Relaxed structures: Ia-3 Gd2O3(110) on Pm-3m CsPbBr3(110)

2 cells of Gd2O3(110) on 3 of CsPbBr3(110), with [001] along [1-11]; the film is strained by −5.0% and −5.0% in the plane and +4.4% along its normal. The learned potential PET-MAD placed the film on the substrate, for up to three pairs of terminations. DFT then relaxed up to 6 Å on each side of the interface, with the rest of the substrate held and the rest of the film rigid, and the same atoms of each slab alone.

The interface (45 Br, 15 Cs, 80 Gd, 120 O and 15 Pb atoms), relaxed in r2SCAN+rVV10:
275
Lattice="5.8804 8.3162 0 -11.7609 8.3162 0 0 0 53.76" pbc="T T F"
Br -8.824 7.054 7.256
Br -2.944 7.054 7.256
Br 2.937 7.054 7.256
Pb -2.947 4.54 8.469
Pb 2.934 4.54 8.469
Pb -2.947 12.857 8.469
Br -5.885 4.296 8.866
Br -0.004 4.296 8.866
Br -5.885 12.613 8.866
Cs -5.883 8.3 9.04
Cs -0.003 8.3 9.04
Cs -5.883 16.616 9.04
Br -8.829 10.199 10.462
Br -2.949 10.199 10.462
Br 2.932 10.199 10.462
Br -2.936 5.786 11.012
Br 2.944 5.786 11.012
Br -2.936 14.103 11.012
Br 0 0 12.739
Cs -5.88 4.158 12.739
Cs 0 4.158 12.739
Pb -8.821 8.316 12.739
Br -5.88 8.316 12.739
Pb -2.94 8.316 12.739
Br 0 8.316 12.739
Pb 2.94 8.316 12.739
Cs -5.88 12.474 12.739
Br -2.94 2.079 14.818
Br -8.821 6.237 14.818
Br -2.94 6.237 14.818
Br 2.94 6.237 14.818
Br -8.821 10.395 14.818
Br -2.94 10.395 14.818
Cs 0 0 16.897
Br -5.88 4.158 16.897
Pb -2.94 4.158 16.897
Br 0 4.158 16.897
Pb 2.94 4.158 16.897
Cs -5.88 8.316 16.897
Cs 0 8.316 16.897
Br -5.88 12.474 16.897
Pb -2.94 12.474 16.897
Br -2.94 2.079 18.976
Br -8.821 6.237 18.976
Br -2.94 6.237 18.976
Br 2.94 6.237 18.976
Br -8.821 10.395 18.976
Br -2.94 10.395 18.976
Br 0 0 21.055
Cs -5.88 4.158 21.055
Cs 0 4.158 21.055
Pb -8.821 8.316 21.055
Br -5.88 8.316 21.055
Pb -2.94 8.316 21.055
Br 0 8.316 21.055
Pb 2.94 8.316 21.055
Cs -5.88 12.474 21.055
Br -2.984 14.149 22.637
Br -3.003 5.652 22.872
Br 2.893 6.068 22.918
Br -2.586 10.284 23.191
Br -9.083 9.972 23.523
Br -2.368 1.936 23.889
Cs -5.85 15.819 24.279
Cs -6.366 7.489 24.535
Cs 0.351 8.559 24.668
Pb -2.741 4.426 25.529
Br 0.286 4.989 25.549
Br 0.231 12.307 25.555
Br -5.855 10.556 26.01
Br -2.995 7.408 26.103
Br -3.795 13.875 26.175
Pb -2.852 11.08 26.596
Pb 1.121 2.379 26.818
Br 3.852 7.595 27.081
O -0.425 1.766 28.357
O 1.419 3.791 28.383
O -2.971 4.085 28.418
Gd 0.445 5.876 28.442
O -1.688 12.085 28.425
O -3.574 10.055 28.505
Gd -5.289 4.157 28.552
Gd -8.236 5.948 28.557
O -5.927 12.54 28.732
O -0.425 7.812 28.761
O -9.25 7.858 28.804
Gd -11.365 8.053 28.836
Gd -2.518 8.166 28.832
Gd -8.128 12.728 28.755
O -6.154 6.261 28.859
Gd 3.172 10.148 28.89
Gd -5.79 10.334 28.926
O 0.986 10.379 28.936
O -8.023 10.595 29.066
O 2.301 6.171 29.299
Gd 0.329 2.973 30.29
Gd -2.654 11.292 30.337
O -0.383 5.168 30.367
O -3.306 6.922 30.381
O -6.278 15.242 30.446
O -6.283 8.787 30.542
O -3.211 13.558 30.478
Gd -2.632 4.8 30.593
O 2.627 8.81 30.589
Gd 0.398 9.009 30.557
Gd -8.486 9.091 30.6
O -10.764 9.24 30.674
O -1.858 9.274 30.708
O -1.814 2.723 30.829
O -4.885 4.513 30.814
Gd -5.503 13.16 30.786
Gd -5.459 6.784 30.935
O -4.775 11.061 30.955
O -7.756 12.899 30.972
Gd 3.348 6.807 31.101
Gd -2.41 7.858 32.386
Gd -5.356 16.216 32.415
O 0.967 3.409 32.464
O -8.97 7.803 32.524
O -0.146 7.753 32.514
O 1.008 10.246 32.479
O -7.815 10.264 32.508
O -1.956 11.759 32.502
Gd 0.106 5.565 32.623
Gd -5.668 9.838 32.635
Gd 3.162 9.886 32.626
O -2.187 5.612 32.743
Gd -2.779 13.936 32.69
O -6.514 6.042 32.785
O -4.565 7.957 32.802
O 2.247 6.025 32.87
O 4.255 8.008 32.872
Gd 0.217 12.243 32.911
O -5.083 14.036 32.858
Gd -8.621 12.242 32.958
O -1.826 2.732 34.32
O -4.766 11.048 34.32
O -10.93 8.871 34.419
O -2.109 8.871 34.419
Gd -8.64 9.087 34.372
Gd 0.18 9.087 34.372
Gd 0.371 2.782 34.642
O -4.519 4.968 34.567
Gd -5.51 6.941 34.643
Gd 3.311 6.941 34.643
Gd -2.57 11.098 34.642
O -7.46 13.284 34.567
O -6.502 8.913 34.721
O 2.319 8.913 34.721
Gd -2.381 4.792 34.914
O -0.09 5.01 34.867
Gd -5.321 13.108 34.914
O -3.03 13.326 34.867
O -9.196 11.149 34.965
O -0.376 11.149 34.965
Gd -5.347 9.937 36.347
Gd 3.474 9.937 36.347
O -6.488 5.913 36.463
O 2.333 5.914 36.463
O -4.514 7.833 36.51
O 4.307 7.833 36.51
O -8.901 8.218 36.49
O -0.08 8.218 36.49
Gd -5.356 4.041 36.622
Gd -11.179 8.279 36.621
Gd -2.358 8.279 36.621
Gd -8.297 12.357 36.622
O -2.061 6.098 36.732
O -5.001 14.414 36.732
O -0.235 2.092 36.754
O -3.213 3.596 36.78
O -3.175 10.408 36.754
O -6.153 11.912 36.78
Gd 0.2 6.012 36.894
Gd -2.74 14.328 36.894
Gd -5.637 7.097 38.327
Gd 3.184 7.097 38.327
O -9.135 11.105 38.277
O -0.315 11.105 38.277
O -6.196 9.328 38.375
O 2.625 9.328 38.375
O -0.383 4.584 38.522
O -3.323 12.9 38.522
Gd -2.573 4.861 38.6
Gd -8.45 9.018 38.599
Gd 0.371 9.018 38.599
Gd -5.513 13.178 38.6
O -4.763 5.138 38.679
O -7.703 13.454 38.679
O -10.706 8.711 38.822
O -1.885 8.711 38.822
Gd 0.498 2.625 38.87
O -7.766 6.933 38.922
O 1.055 6.933 38.922
Gd -2.442 10.942 38.87
Gd -8.282 12.024 40.305
Gd 0.539 12.024 40.305
O -1.928 6.127 40.418
O -4.904 7.63 40.445
O 3.916 7.63 40.445
O -4.869 14.443 40.418
O -3.08 3.625 40.467
O -6.021 11.941 40.467
Gd 0.215 5.681 40.576
Gd -5.722 9.76 40.577
Gd 3.099 9.76 40.577
Gd -2.725 13.997 40.576
O -0.625 1.889 40.688
O 1.348 3.808 40.736
O -8.002 9.82 40.709
O 0.819 9.82 40.709
O -3.565 10.206 40.688
O -1.592 12.124 40.736
Gd -2.733 8.104 40.852
Gd -5.673 16.42 40.852
Gd -2.761 4.935 42.247
O -7.708 6.912 42.173
O 1.113 6.912 42.173
Gd -5.702 13.251 42.247
O -5.046 4.733 42.281
O -7.986 13.049 42.281
Gd 0.359 2.78 42.503
Gd -5.5 6.951 42.502
Gd 3.321 6.951 42.502
O -10.391 9.139 42.451
O -1.571 9.139 42.451
Gd -2.581 11.096 42.503
O -0.627 4.755 42.561
O -3.567 13.071 42.561
O -3.302 7.008 42.844
Gd -8.247 8.958 42.757
Gd 0.574 8.958 42.757
O -5.959 9.162 42.768
O 2.861 9.162 42.768
O -6.242 15.325 42.844
Gd 0.515 5.758 44.173
Gd -2.426 14.074 44.173
O -0.613 1.781 44.326
O 1.387 3.685 44.287
O -3.017 4.032 44.321
O -3.554 10.098 44.326
O -1.553 12.001 44.287
O -5.957 12.348 44.321
Gd -5.298 4.098 44.471
Gd -11.244 8.236 44.52
Gd -2.424 8.236 44.52
Gd -8.238 12.415 44.471
O -6.125 6.257 44.564
O 2.696 6.257 44.564
O -9.094 7.763 44.58
O -0.273 7.763 44.58
O -7.92 10.236 44.606
O 0.901 10.236 44.606
Gd -5.666 10.123 44.894
Gd 3.155 10.123 44.894
O -3.321 6.952 46.022
O -6.261 15.268 46.022
Gd 0.185 2.963 46.071
O -0.358 5.172 46.088
Gd -2.756 11.279 46.071
O -3.298 13.488 46.088
Gd -8.487 8.956 46.227
Gd 0.334 8.956 46.227
Gd -2.548 4.841 46.303
Gd -5.488 13.158 46.303
Gd -5.329 6.718 46.504
Gd 3.491 6.718 46.504
O -6.371 8.606 46.454
O 2.45 8.606 46.454
O -10.493 9.487 46.469
O -1.673 9.487 46.469
O -1.873 2.833 46.64
O -4.833 4.605 46.585
O -4.813 11.149 46.64
O -7.774 12.922 46.585

The strained slab of Ia-3 Gd2O3(110) alone (80 Gd and 120 O atoms), relaxed in r2SCAN+rVV10:
200
Lattice="5.8804 8.3162 0 -11.7609 8.3162 0 0 0 32" pbc="T T F"
O -0.651 1.633 6.856
O 1.387 3.817 6.887
O -2.977 4.19 6.941
Gd -8.196 5.855 6.856
Gd 0.625 5.856 6.856
O -3.592 9.949 6.856
O -1.553 12.133 6.888
O -5.918 12.506 6.941
Gd -5.247 4.203 7.085
O -9.211 7.768 7.076
O -0.39 7.768 7.076
Gd -8.187 12.519 7.085
O -6.175 6.336 7.24
O 2.646 6.337 7.24
Gd -11.301 8.181 7.176
Gd -2.48 8.181 7.176
O -7.89 10.408 7.324
O 0.931 10.408 7.324
Gd -2.732 1.981 7.379
Gd -5.672 10.298 7.38
Gd 0.301 2.951 8.589
Gd -2.64 11.268 8.59
O -3.308 6.974 8.739
O -6.249 15.291 8.739
O -0.261 5.247 8.771
O -3.202 13.563 8.771
Gd -8.432 9.006 8.903
Gd 0.388 9.006 8.903
Gd -2.554 4.894 9.015
O -6.223 8.802 8.967
O 2.597 8.803 8.967
O -10.672 9.253 9.008
O -1.852 9.253 9.008
Gd -5.494 13.21 9.015
O -4.827 4.561 9.24
O -7.767 12.878 9.24
O -1.852 2.799 9.296
Gd -5.438 6.81 9.339
Gd 3.383 6.81 9.339
O -4.793 11.115 9.296
Gd -2.4 7.898 10.745
Gd -5.34 16.215 10.745
O 0.978 3.414 10.822
O -7.825 10.252 10.825
O 0.995 10.252 10.825
O -1.962 11.731 10.822
O -8.961 7.774 10.874
O -0.141 7.774 10.874
Gd 0.147 5.585 11.007
Gd -5.672 9.863 10.992
Gd 3.148 9.863 10.992
Gd -2.793 13.901 11.007
O -2.158 5.69 11.144
O -6.53 6.038 11.147
O 2.291 6.038 11.147
O -5.098 14.006 11.144
O -4.556 7.977 11.176
O 4.264 7.977 11.176
Gd -8.615 12.239 11.271
Gd 0.206 12.239 11.271
O -1.823 2.736 12.662
Gd -8.637 9.091 12.713
Gd 0.184 9.092 12.713
O -4.763 11.052 12.662
O -10.927 8.875 12.761
O -2.106 8.875 12.761
O -4.516 4.972 12.909
O -7.457 13.289 12.909
Gd 0.374 2.786 12.984
Gd -5.507 6.945 12.985
Gd 3.314 6.945 12.985
Gd -2.567 11.102 12.984
O -6.499 8.917 13.063
O 2.322 8.917 13.063
O -0.087 5.014 13.209
O -3.027 13.331 13.209
Gd -2.377 4.796 13.256
O -9.193 11.153 13.307
O -0.372 11.153 13.307
Gd -5.318 13.112 13.256
Gd -5.344 9.941 14.688
Gd 3.477 9.941 14.688
O -6.485 5.918 14.805
O 2.335 5.918 14.805
O -8.898 8.222 14.832
O -0.077 8.222 14.832
O -4.511 7.837 14.851
O 4.31 7.837 14.851
Gd -5.353 4.045 14.964
Gd -11.176 8.283 14.963
Gd -2.355 8.283 14.963
Gd -8.294 12.361 14.964
O -0.232 2.096 15.095
O -3.21 3.6 15.122
O -2.058 6.102 15.074
O -3.172 10.413 15.095
O -6.15 11.916 15.122
O -4.998 14.418 15.074
Gd 0.203 6.016 15.236
Gd -2.737 14.332 15.236
O -9.132 11.11 16.618
O -0.312 11.11 16.618
Gd -5.634 7.101 16.669
Gd 3.187 7.101 16.669
O -6.193 9.332 16.717
O 2.628 9.332 16.717
O -0.379 4.588 16.864
Gd -2.57 4.866 16.942
Gd -8.447 9.023 16.941
Gd 0.374 9.023 16.941
O -3.32 12.905 16.864
Gd -5.51 13.182 16.942
O -4.76 5.142 17.021
O -7.7 13.459 17.021
Gd 0.501 2.63 17.212
O -10.703 8.715 17.164
O -1.882 8.715 17.164
Gd -2.439 10.946 17.212
O -7.763 6.937 17.264
O 1.058 6.937 17.264
Gd -8.279 12.029 18.647
Gd 0.542 12.029 18.647
O -3.077 3.629 18.808
O -1.925 6.131 18.76
O -4.901 7.635 18.787
O 3.919 7.635 18.787
O -6.018 11.945 18.808
O -4.866 14.447 18.76
Gd 0.218 5.685 18.918
Gd -5.719 9.764 18.919
Gd 3.102 9.764 18.919
Gd -2.723 14.001 18.918
O -0.622 1.894 19.03
O -3.562 10.21 19.03
O 1.351 3.812 19.078
O -7.998 9.824 19.051
O 0.822 9.824 19.051
O -1.589 12.129 19.078
Gd -2.73 8.108 19.194
Gd -5.67 16.425 19.194
O -7.705 6.916 20.515
O 1.116 6.916 20.515
O -5.043 4.737 20.623
Gd -2.759 4.939 20.589
O -7.983 13.053 20.623
Gd -5.699 13.256 20.589
Gd 0.362 2.784 20.845
Gd -5.497 6.955 20.843
Gd 3.323 6.955 20.843
O -10.388 9.143 20.793
O -1.568 9.143 20.793
Gd -2.578 11.1 20.845
O -0.624 4.759 20.903
O -3.564 13.075 20.903
Gd -8.244 8.962 21.099
Gd 0.577 8.962 21.099
O -5.956 9.166 21.11
O 2.864 9.166 21.11
O -3.299 7.013 21.186
O -6.239 15.329 21.186
Gd 0.518 5.762 22.515
Gd -2.422 14.078 22.515
O 1.39 3.689 22.628
O -1.55 12.006 22.628
O -0.61 1.786 22.668
O -3.014 4.036 22.663
O -3.551 10.102 22.668
O -5.954 12.352 22.663
Gd -5.295 4.103 22.812
Gd -8.235 12.419 22.812
O -6.121 6.261 22.906
O 2.699 6.261 22.906
O -9.091 7.767 22.922
O -0.27 7.767 22.922
Gd -11.241 8.241 22.861
Gd -2.421 8.241 22.861
O -7.917 10.241 22.948
O 0.904 10.241 22.948
Gd -5.663 10.127 23.236
Gd 3.158 10.127 23.236
Gd 0.188 2.967 24.413
O -0.355 5.176 24.43
O -3.318 6.956 24.364
Gd -2.753 11.284 24.413
O -3.295 13.492 24.43
O -6.258 15.272 24.364
Gd -2.545 4.846 24.645
Gd -8.484 8.96 24.569
Gd 0.337 8.96 24.569
Gd -5.485 13.162 24.645
Gd -5.326 6.723 24.846
Gd 3.494 6.723 24.846
O -6.368 8.611 24.796
O 2.453 8.611 24.796
O -10.491 9.491 24.811
O -1.67 9.491 24.811
O -4.83 4.61 24.927
O -7.771 12.926 24.927
O -1.87 2.837 24.981
O -4.81 11.153 24.981

The interface (45 Br, 15 Cs, 80 Gd, 120 O and 15 Pb atoms), relaxed in r2SCAN+rVV10:
275
Lattice="5.8804 8.3162 0 -11.7609 8.3162 0 0 0 53.76" pbc="T T F"
Br -8.824 7.054 7.149
Br -2.944 7.054 7.149
Br 2.937 7.054 7.149
Pb -2.947 4.54 8.362
Pb 2.934 4.54 8.362
Pb -2.947 12.857 8.362
Br -5.885 4.296 8.759
Br -0.004 4.296 8.759
Br -5.885 12.613 8.759
Cs -5.883 8.3 8.932
Cs -0.003 8.3 8.932
Cs -5.883 16.616 8.932
Br -8.829 10.199 10.355
Br -2.949 10.199 10.355
Br 2.932 10.199 10.355
Br -2.936 5.786 10.904
Br 2.944 5.786 10.904
Br -2.936 14.103 10.904
Br 0 0 12.632
Cs -5.88 4.158 12.632
Cs 0 4.158 12.632
Pb -8.821 8.316 12.632
Br -5.88 8.316 12.632
Pb -2.94 8.316 12.632
Br 0 8.316 12.632
Pb 2.94 8.316 12.632
Cs -5.88 12.474 12.632
Br -2.94 2.079 14.711
Br -8.821 6.237 14.711
Br -2.94 6.237 14.711
Br 2.94 6.237 14.711
Br -8.821 10.395 14.711
Br -2.94 10.395 14.711
Cs 0 0 16.79
Br -5.88 4.158 16.79
Pb -2.94 4.158 16.79
Br 0 4.158 16.79
Pb 2.94 4.158 16.79
Cs -5.88 8.316 16.79
Cs 0 8.316 16.79
Br -5.88 12.474 16.79
Pb -2.94 12.474 16.79
Br -2.94 2.079 18.869
Br -8.821 6.237 18.869
Br -2.94 6.237 18.869
Br 2.94 6.237 18.869
Br -8.821 10.395 18.869
Br -2.94 10.395 18.869
Br 0 0 20.948
Cs -5.88 4.158 20.948
Cs 0 4.158 20.948
Pb -8.821 8.316 20.948
Br -5.88 8.316 20.948
Pb -2.94 8.316 20.948
Br 0 8.316 20.948
Pb 2.94 8.316 20.948
Cs -5.88 12.474 20.948
Br -2.934 6.029 22.745
Br 2.994 6.041 22.895
Br -2.907 14.186 23.018
Br -8.627 10.233 23.237
Br 2.857 10.29 23.181
Br -3.37 10.419 23.26
Cs -5.887 7.909 24.328
Cs -0.019 0.287 24.384
Cs -0.178 8.389 24.416
Pb -3.288 12.541 25.45
Br 0.278 3.446 25.808
Pb -8.572 12.535 25.754
Br -5.927 13.937 26.079
Br -0.692 11.536 26.219
Br -3.143 7.452 26.257
Br -8.158 6.846 26.708
Br 2.019 6.732 26.751
Pb -2.289 4.145 26.989
O -8.658 11.934 27.919
O -2.376 2.521 28.448
O -5.157 10.817 28.532
O -0.86 4.907 28.63
O -11.147 8.992 28.615
Gd -4.656 15.152 28.603
Gd -1.531 7.121 28.712
Gd 1.384 4.632 28.823
Gd 4.245 8.687 28.849
Gd -4.394 8.791 28.837
O -2.042 9.223 28.799
O -5.189 4.36 28.883
Gd -1.454 13.05 28.913
O -3.647 13.25 28.888
Gd -7.236 10.632 29.095
O -6.58 8.513 29.228
O -6.725 14.95 29.238
O 2.09 8.529 29.28
Gd 1.373 10.663 29.26
O -3.446 6.798 29.492
Gd -1.431 3.475 30.44
Gd -4.322 11.816 30.403
O 0.825 3.408 30.561
O 2.089 5.774 30.571
O -6.771 5.883 30.69
O -9.763 7.353 30.673
Gd -10.601 9.501 30.71
O -2.018 11.75 30.661
Gd -4.589 5.466 30.804
O -0.82 7.346 30.766
O -6.536 11.913 30.841
O -1.178 1.264 30.878
Gd -1.763 9.566 30.923
Gd -7.51 13.85 30.939
O -3.539 3.489 30.967
O -4.058 9.603 30.962
O -8.45 9.997 30.958
Gd -7.557 7.893 31.106
O 0.393 9.933 31.109
Gd 1.315 7.838 31.185
O -1.11 4.401 32.543
Gd 1.209 4.601 32.516
Gd -1.726 12.997 32.535
O -3.722 6.664 32.557
O -4.073 12.795 32.566
O -6.677 15.028 32.551
Gd -1.52 6.688 32.836
O -6.437 8.893 32.773
O 2.409 8.883 32.817
Gd -7.402 10.873 32.812
Gd -4.442 15.049 32.828
O -5.452 4.549 32.893
Gd 1.424 10.886 32.865
O -8.394 12.867 32.898
O -10.791 9.003 32.995
Gd -4.279 8.735 33.102
Gd 4.554 8.79 33.105
O -1.969 8.899 33.109
O 0.731 6.646 33.174
O -8.133 6.742 33.157
Gd -4.295 5.565 34.543
Gd -7.235 13.881 34.543
O -3.462 3.461 34.705
O 0.974 3.845 34.684
O -8.378 9.857 34.657
O 0.443 9.857 34.657
O -6.403 11.777 34.705
O -1.967 12.162 34.684
Gd -1.307 3.906 34.815
Gd -7.243 7.985 34.815
Gd 1.578 7.985 34.815
Gd -4.247 12.223 34.815
O -1.008 1.724 34.927
O -2.123 6.035 34.948
O -3.948 10.041 34.927
O -5.063 14.352 34.948
O -5.1 7.541 34.975
O 3.721 7.541 34.975
Gd -10.51 9.956 35.09
Gd -1.69 9.956 35.09
O -8.083 6.734 36.471
O 0.738 6.734 36.471
Gd -7.526 11.04 36.522
Gd 1.295 11.04 36.522
O -5.145 4.954 36.57
O -8.085 13.271 36.57
O -11.089 8.528 36.718
O -2.269 8.528 36.718
Gd 1.423 4.646 36.793
Gd -4.459 8.804 36.794
Gd 4.362 8.804 36.794
Gd -1.517 12.963 36.793
O -6.649 9.082 36.872
O 2.172 9.082 36.872
O -0.832 4.338 37.017
O -3.772 12.654 37.017
Gd -1.389 6.57 37.065
O -9.655 10.877 37.116
O -0.834 10.877 37.116
Gd -4.33 14.886 37.065
Gd -7.229 7.652 38.498
Gd 1.592 7.652 38.498
O -0.876 1.753 38.614
O -3.853 3.259 38.641
O -3.816 10.069 38.614
O -6.793 11.575 38.641
O -4.967 7.567 38.66
O 3.853 7.568 38.66
Gd -4.67 5.387 38.772
Gd -10.494 9.626 38.773
Gd -1.673 9.626 38.773
Gd -7.61 13.703 38.772
O -6.95 5.447 38.904
O 1.871 5.447 38.904
O -2.514 5.833 38.883
O -9.36 7.754 38.931
O -0.54 7.754 38.931
O -5.454 14.149 38.883
Gd -1.68 3.731 39.045
Gd -4.62 12.047 39.045
O -9.594 10.834 40.427
O -0.773 10.834 40.427
O -6.938 8.655 40.526
O 1.883 8.655 40.526
Gd -4.648 8.872 40.478
Gd 4.173 8.872 40.478
O -0.528 4.756 40.673
Gd -7.397 10.883 40.75
Gd 1.423 10.883 40.75
O -3.468 13.072 40.673
Gd -1.519 6.728 40.751
O -11.331 8.7 40.83
O -2.51 8.7 40.83
Gd -4.459 15.044 40.751
Gd 1.613 4.578 41.02
O -4.919 4.797 40.973
Gd -1.327 12.894 41.02
O -7.859 13.113 40.973
O -2.263 2.617 41.073
O -5.203 10.934 41.073
Gd -10.158 9.744 42.415
Gd -1.337 9.744 42.415
O -2.494 5.691 42.506
O -9.313 7.628 42.545
O -0.493 7.628 42.545
O -4.897 7.974 42.53
O 3.924 7.974 42.53
O -5.435 14.007 42.506
Gd -1.34 3.827 42.684
Gd -7.18 8.072 42.675
Gd 1.641 8.072 42.675
Gd -4.28 12.143 42.684
O 0.803 3.401 42.846
O -6.88 5.902 42.81
O 1.941 5.902 42.81
O -2.137 11.717 42.846
Gd -4.631 5.791 42.931
O -7.993 10.221 42.856
O 0.828 10.221 42.856
Gd -7.572 14.107 42.931
O -2.201 2.553 44.327
Gd -1.622 6.858 44.319
O -5.142 10.869 44.327
Gd -4.562 15.174 44.319
O -11.04 9.08 44.364
O -2.219 9.08 44.364
O -5.196 4.382 44.599
Gd -4.46 8.784 44.628
Gd 4.361 8.785 44.628
O -8.136 12.698 44.599
Gd 1.407 4.651 44.722
O -0.778 4.903 44.669
Gd -1.533 12.967 44.722
O -3.718 13.219 44.669
O -3.747 6.706 44.92
O -6.721 8.465 44.856
O 2.1 8.465 44.856
O -6.687 15.022 44.92
Gd -7.282 10.727 45.02
Gd 1.539 10.727 45.02
Gd -1.332 3.37 46.221
Gd -4.272 11.686 46.221
O 0.86 3.282 46.28
O -9.701 7.387 46.348
O -0.88 7.387 46.348
O -2.08 11.598 46.28
Gd -4.58 5.453 46.408
Gd -7.52 13.769 46.408
O -6.642 5.944 46.511
O 2.179 5.944 46.511
Gd -10.573 9.507 46.474
Gd -1.753 9.507 46.474
O -1.046 1.196 46.648
O -3.986 9.512 46.648
O -3.383 3.765 46.717
Gd -7.682 7.824 46.69
Gd 1.138 7.824 46.69
O -8.394 9.856 46.675
O 0.427 9.856 46.675
O -6.323 12.081 46.717

The strained slab of Ia-3 Gd2O3(110) alone (80 Gd and 120 O atoms), relaxed in r2SCAN+rVV10:
200
Lattice="5.8804 8.3162 0 -11.7609 8.3162 0 0 0 32" pbc="T T F"
O -2.27 2.49 6.859
O -11.031 9.103 6.931
O -2.211 9.102 6.931
O -5.211 10.806 6.859
O -5.333 4.209 7.022
O -0.695 5.012 7.025
Gd -1.652 6.96 6.976
O -8.273 12.525 7.022
O -3.635 13.328 7.025
Gd -4.591 15.277 6.976
Gd -4.513 8.784 7.193
Gd 4.308 8.784 7.193
Gd 1.456 4.74 7.288
Gd -1.485 13.057 7.288
O -6.728 8.397 7.411
O 2.094 8.397 7.411
Gd -7.282 10.669 7.448
Gd 1.539 10.669 7.448
O -3.646 6.694 7.539
O -6.586 15.011 7.539
Gd -1.398 3.534 8.619
Gd -4.338 11.85 8.619
O 0.873 3.432 8.919
O -2.067 11.748 8.919
O -6.763 5.861 9.005
O 2.058 5.86 9.005
O -9.748 7.365 8.983
O -0.928 7.365 8.983
Gd -4.597 5.426 9.063
Gd -10.589 9.55 9.082
Gd -1.768 9.55 9.082
Gd -7.537 13.742 9.062
O -1.138 1.283 9.209
O -3.522 3.52 9.219
O -4.078 9.599 9.209
O -6.462 11.836 9.218
O -8.435 9.966 9.287
O 0.386 9.966 9.287
Gd -7.559 7.881 9.412
Gd 1.261 7.881 9.412
O -1.122 4.455 10.834
Gd 1.197 4.655 10.834
O -3.754 6.666 10.767
O -4.062 12.771 10.834
Gd -1.743 12.971 10.834
O -6.694 14.982 10.767
Gd -1.543 6.696 11.102
O -6.432 8.878 11.053
O 2.389 8.878 11.052
Gd -7.398 10.876 11.105
Gd 1.423 10.876 11.105
Gd -4.483 15.012 11.102
O -5.458 4.531 11.158
O -8.398 12.847 11.158
O -10.801 8.954 11.305
O -1.98 8.954 11.305
O -8.147 6.716 11.431
O 0.674 6.716 11.431
Gd -4.283 8.741 11.361
Gd 4.537 8.741 11.361
Gd -4.311 5.553 12.809
Gd -7.251 13.869 12.809
O 0.958 3.834 12.95
O -8.393 9.845 12.922
O 0.428 9.845 12.922
O -1.982 12.15 12.95
O -3.478 3.449 12.971
O -6.418 11.765 12.971
Gd -1.322 3.895 13.081
Gd -7.258 7.973 13.08
Gd 1.562 7.973 13.08
Gd -4.262 12.211 13.081
O -1.024 1.713 13.193
O -2.139 6.024 13.213
O -5.115 7.529 13.24
O 3.706 7.529 13.24
O -3.964 10.029 13.193
O -5.079 14.34 13.213
Gd -10.526 9.944 13.356
Gd -1.705 9.944 13.356
O -8.098 6.722 14.736
O 0.722 6.722 14.736
O -5.16 4.943 14.836
Gd -7.541 11.028 14.788
Gd 1.279 11.028 14.788
O -8.1 13.259 14.836
O -11.105 8.516 14.983
O -2.284 8.516 14.983
Gd 1.407 4.635 15.059
Gd -4.474 8.792 15.06
Gd 4.346 8.792 15.06
O -6.664 9.07 15.137
O 2.156 9.07 15.137
Gd -1.533 12.951 15.059
O -0.847 4.326 15.283
Gd -1.405 6.558 15.331
O -3.787 12.642 15.283
Gd -4.345 14.874 15.331
O -9.67 10.865 15.382
O -0.85 10.865 15.382
Gd -7.245 7.64 16.763
Gd 1.576 7.64 16.763
O -0.891 1.741 16.88
O -3.868 3.247 16.906
O -4.983 7.556 16.926
O 3.838 7.556 16.926
O -3.832 10.057 16.88
O -6.809 11.564 16.906
Gd -4.685 5.375 17.037
Gd -10.509 9.614 17.038
Gd -1.689 9.614 17.038
Gd -7.625 13.691 17.037
O -2.529 5.821 17.148
O -5.47 14.138 17.148
O -6.965 5.435 17.17
O 1.855 5.435 17.17
O -9.376 7.742 17.197
O -0.555 7.742 17.197
Gd -1.695 3.719 17.311
Gd -4.635 12.035 17.311
Gd -4.663 8.86 18.743
Gd 4.157 8.86 18.743
O -9.609 10.822 18.693
O -0.788 10.822 18.693
O -6.953 8.643 18.792
O 1.867 8.643 18.792
O -0.543 4.744 18.938
O -3.483 13.06 18.938
Gd -1.535 6.716 19.016
Gd -7.413 10.871 19.015
Gd 1.408 10.871 19.015
Gd -4.475 15.033 19.016
O -11.346 8.689 19.095
O -2.526 8.689 19.095
O -4.934 4.785 19.238
O -7.875 13.101 19.238
O -2.278 2.606 19.338
Gd 1.597 4.566 19.286
O -5.218 10.922 19.338
Gd -1.343 12.882 19.286
Gd -10.173 9.732 20.68
Gd -1.353 9.732 20.68
O -2.51 5.679 20.772
O -9.329 7.616 20.81
O -0.508 7.616 20.81
O -4.912 7.962 20.795
O 3.909 7.962 20.795
O -5.45 13.995 20.772
Gd -1.355 3.815 20.949
Gd -7.195 8.06 20.94
Gd 1.625 8.06 20.94
Gd -4.296 12.131 20.949
O 0.788 3.389 21.111
O -6.895 5.89 21.076
O 1.926 5.89 21.076
O -8.008 10.209 21.121
O 0.813 10.209 21.121
O -2.153 11.706 21.111
Gd -4.647 5.779 21.197
Gd -7.587 14.095 21.197
O -2.217 2.541 22.592
Gd -1.638 6.846 22.585
O -11.055 9.069 22.629
O -2.235 9.069 22.629
O -5.157 10.857 22.592
Gd -4.578 15.162 22.585
O -5.211 4.37 22.865
O -0.793 4.891 22.934
Gd -4.475 8.773 22.893
Gd 4.345 8.773 22.893
O -8.152 12.686 22.865
O -3.734 13.207 22.934
Gd 1.392 4.639 22.988
Gd -1.549 12.955 22.988
O -6.736 8.453 23.121
O 2.084 8.453 23.121
O -3.763 6.694 23.185
O -6.703 15.01 23.185
Gd -7.297 10.715 23.285
Gd 1.523 10.715 23.285
O 0.845 3.27 24.545
Gd -1.347 3.358 24.486
O -2.095 11.586 24.545
Gd -4.287 11.674 24.486
O -9.716 7.375 24.613
O -0.895 7.375 24.613
Gd -4.595 5.441 24.674
Gd -10.589 9.495 24.74
Gd -1.768 9.495 24.74
Gd -7.536 13.757 24.674
O -6.658 5.932 24.776
O 2.163 5.932 24.776
O -1.061 1.184 24.913
O -4.001 9.5 24.913
O -8.409 9.844 24.94
O 0.411 9.844 24.94
O -3.398 3.753 24.983
Gd -7.698 7.812 24.955
Gd 1.123 7.812 24.955
O -6.339 12.069 24.983
